Relaxed structures: Im-3m Na(110) on Fd-3m Mg2GeO4(110)

4 cells of Na(110) on 1 of Mg2GeO4(110), with [1-10] along [1-10]; the film is strained by −1.7% and −1.7% in the plane and +1.6% along its normal. The learned potential PET-MAD placed the film on the substrate, for up to three pairs of terminations. DFT then relaxed up to 6 Å on each side of the interface, with the rest of the substrate held and the rest of the film rigid, and the same atoms of each slab alone.

The interface (Ge14Mg28Na16O56), relaxed in r2SCAN+rVV10:
114
Lattice="5.813 0 0 0 8.2208 0 0 0 44.8" pbc="T T F"
O 2.907 1.043 7.012
Mg 2.905 7.395 7.039
O 2.904 5.51 7.1
Ge 2.905 2.056 8.393
Mg 1.589 5.014 8.414
Mg 4.221 5.012 8.413
O 1.411 7.191 8.415
O 4.403 7.188 8.414
O 1.477 3.071 8.497
O 4.332 3.071 8.499
Ge 0 8.011 8.884
Mg 5.812 3.098 9.791
O 5.811 5.191 9.819
O 2.906 0.982 9.927
Mg 2.905 7.173 9.923
O -0.001 1.071 10.002
O 2.906 5.163 9.972
O 1.418 7.195 11.336
O 4.393 7.195 11.336
Mg 1.488 1.073 11.393
Mg 4.324 1.074 11.393
O 1.438 3.105 11.387
O 4.374 3.105 11.386
Ge 2.906 4.101 11.378
Ge 5.811 6.112 11.361
O 0 1.03 12.829
O 2.907 1.026 12.829
Mg 0 3.083 12.832
O 0 5.136 12.835
O 2.907 5.14 12.835
Mg 2.907 7.193 12.832
Ge 0 0 14.285
Ge 2.907 2.055 14.285
O 1.45 3.085 14.285
O 4.362 3.085 14.285
Mg 1.453 5.138 14.285
Mg 4.36 5.138 14.285
O 1.456 7.191 14.285
O 4.357 7.191 14.285
O 0 1.03 15.741
O 2.907 1.026 15.741
Mg 0 3.083 15.738
O 0 5.136 15.736
O 2.907 5.14 15.736
Mg 2.907 7.193 15.738
Mg 1.453 1.028 17.192
Mg 4.36 1.028 17.192
O 1.45 3.081 17.192
O 4.362 3.081 17.192
Ge 2.907 4.11 17.192
Ge 0 6.166 17.192
O 1.456 7.195 17.192
O 4.357 7.195 17.192
O 0 1.03 18.642
O 2.907 1.026 18.642
Mg 0 3.083 18.645
O 0 5.136 18.648
O 2.907 5.14 18.648
Mg 2.907 7.193 18.645
Ge 0 0 20.098
Ge 2.907 2.055 20.098
O 1.45 3.085 20.098
O 4.362 3.085 20.098
Mg 1.453 5.138 20.098
Mg 4.36 5.138 20.098
O 1.456 7.191 20.098
O 4.357 7.191 20.098
O 0 5.136 21.549
O 2.907 5.14 21.549
O 0 1.03 21.554
O 2.907 1.026 21.554
Mg 0 3.083 21.551
Mg 2.907 7.193 21.551
Mg 1.431 1.027 23.013
Mg 4.379 1.032 23.024
O 1.447 3.082 23.04
O 4.368 3.082 23.026
Ge 2.907 4.079 22.962
Ge 0.001 6.155 23.02
O 1.449 7.183 22.996
O 4.368 7.188 22.987
O 2.91 5.136 24.385
Mg 2.917 7.189 24.399
O 0.011 1.045 24.453
O 2.887 1.039 24.482
O 0.011 5.12 24.498
Mg 5.801 3.05 24.585
Mg 4.272 5.131 25.811
Mg 1.567 5.173 25.825
O 4.431 7.154 25.83
Ge 2.837 2.105 25.898
O 1.46 7.164 25.883
O 4.286 3.126 25.991
Ge 0.026 0.105 26.056
O 1.43 3.178 26.085
Mg 2.982 7.423 27.093
O 2.877 1.172 27.43
O 3.007 5.461 27.383
Na 4.93 2.16 27.921
Na 2.136 3.67 28.375
Na 1.377 0.537 29.071
Na 4.508 5.704 29.076
Na 1.672 6.023 31.672
Na 4.563 8.187 31.732
Na 4.656 3.837 31.833
Na 1.71 2.053 32.023
Na 4.607 1.955 34.88
Na 1.701 4.01 34.88
Na 4.607 6.066 34.88
Na 1.701 8.121 34.88
Na 1.701 1.959 37.883
Na 4.607 4.014 37.883
Na 1.701 6.07 37.883
Na 4.607 8.125 37.883

The strained slab of Im-3m Na(110) alone (Na16), relaxed in r2SCAN+rVV10:
16
Lattice="5.813 0 0 0 8.2208 0 0 0 22.4" pbc="T T F"
Na 4.604 1.972 6.695
Na 1.698 4.027 6.695
Na 4.604 6.082 6.695
Na 1.698 8.137 6.695
Na 1.698 1.972 9.7
Na 4.604 4.027 9.7
Na 1.698 6.082 9.7
Na 4.604 8.137 9.7
Na 4.605 1.966 12.702
Na 1.699 4.022 12.702
Na 4.605 6.077 12.702
Na 1.699 8.132 12.702
Na 1.699 1.971 15.705
Na 4.606 4.026 15.705
Na 1.699 6.081 15.705
Na 4.606 8.136 15.705

The interface (Ge14Mg28Na16O56), relaxed in r2SCAN+rVV10:
114
Lattice="5.813 0 0 0 8.2208 0 0 0 44.8" pbc="T T F"
O 5.525 0.49 6.788
Mg 3.732 8.115 6.86
O 2.497 1.212 7.12
Ge 0.138 8.104 8.322
O 1.515 7.002 8.387
O 4.389 6.987 8.371
Ge 2.799 2.208 8.461
O 4.234 3.234 8.457
O 1.434 3.309 8.512
Mg 4.329 5.1 8.799
Mg 1.44 5.15 8.856
Mg 5.754 2.958 9.745
O 0.042 0.932 9.795
Mg 2.935 7.283 9.835
O 2.915 1.078 9.914
O 5.776 5.124 10.057
O 2.908 5.2 10.087
Mg 1.46 1.031 11.354
Mg 4.362 1.029 11.359
O 1.438 3.066 11.387
O 4.372 3.061 11.38
Ge 2.903 4.057 11.448
O 1.457 7.21 11.381
O 4.354 7.224 11.383
Ge 5.807 6.214 11.451
O 0 1.03 12.845
O 2.907 1.026 12.845
Mg 0 3.083 12.848
Mg 2.907 7.193 12.848
O 0 5.136 12.851
O 2.907 5.14 12.851
Ge 0 0 14.302
Ge 2.907 2.055 14.302
O 1.45 3.085 14.302
O 4.362 3.085 14.302
Mg 1.453 5.138 14.302
Mg 4.36 5.138 14.302
O 1.456 7.191 14.302
O 4.357 7.191 14.302
O 0 1.03 15.757
O 2.907 1.026 15.757
Mg 0 3.083 15.755
O 0 5.136 15.752
O 2.907 5.14 15.752
Mg 2.907 7.193 15.755
Mg 1.453 1.028 17.208
Mg 4.36 1.028 17.208
O 1.45 3.081 17.208
O 4.362 3.081 17.208
Ge 2.907 4.11 17.208
Ge 0 6.166 17.208
O 1.456 7.195 17.208
O 4.357 7.195 17.208
O 0 1.03 18.659
O 2.907 1.026 18.659
Mg 0 3.083 18.661
O 0 5.136 18.664
O 2.907 5.14 18.664
Mg 2.907 7.193 18.661
Ge 0 0 20.114
Ge 2.907 2.055 20.114
O 1.45 3.085 20.114
O 4.362 3.085 20.114
Mg 1.453 5.138 20.114
Mg 4.36 5.138 20.114
O 1.456 7.191 20.114
O 4.357 7.191 20.114
O 0 1.03 21.57
O 2.907 1.026 21.57
Mg 0 3.083 21.568
O 0 5.136 21.565
O 2.907 5.14 21.565
Mg 2.907 7.193 21.568
Mg 1.445 1.032 23.04
Mg 4.359 1.034 23.039
O 1.444 3.081 23.041
O 4.37 3.075 23.029
Ge 2.911 4.082 22.991
Ge 0.008 6.173 23.005
O 1.453 7.201 23.005
O 4.369 7.198 23.025
O 2.91 5.153 24.415
O 2.896 1.035 24.485
O 5.797 1.008 24.545
O 5.808 5.144 24.466
Mg 2.917 7.203 24.453
Mg 5.806 3.047 24.583
Mg 1.487 5.095 25.799
Mg 4.33 5.155 25.81
O 1.459 7.087 25.845
Ge 2.899 2.147 25.909
O 4.319 3.21 25.922
O 1.452 3.146 25.979
O 4.341 7.146 25.999
Ge 0.019 8.161 25.986
Mg 2.742 7.568 27.305
O 3.142 1.239 27.372
O 0.326 0.522 27.585
Na 5.08 2.457 27.931
Na 5.458 7.134 29.05
Na 1.831 1.459 29.157
Na 2.541 4.889 29.294
Na 5.311 4.854 31.831
Na 2.379 7.14 31.998
Na 5.222 0.983 32.064
Na 2.362 2.95 32.344
Na 2.346 0.911 35.173
Na 5.252 2.966 35.173
Na 2.346 5.021 35.173
Na 5.252 7.077 35.173
Na 5.253 0.915 38.175
Na 2.346 2.97 38.175
Na 5.253 5.025 38.175
Na 2.346 7.081 38.175
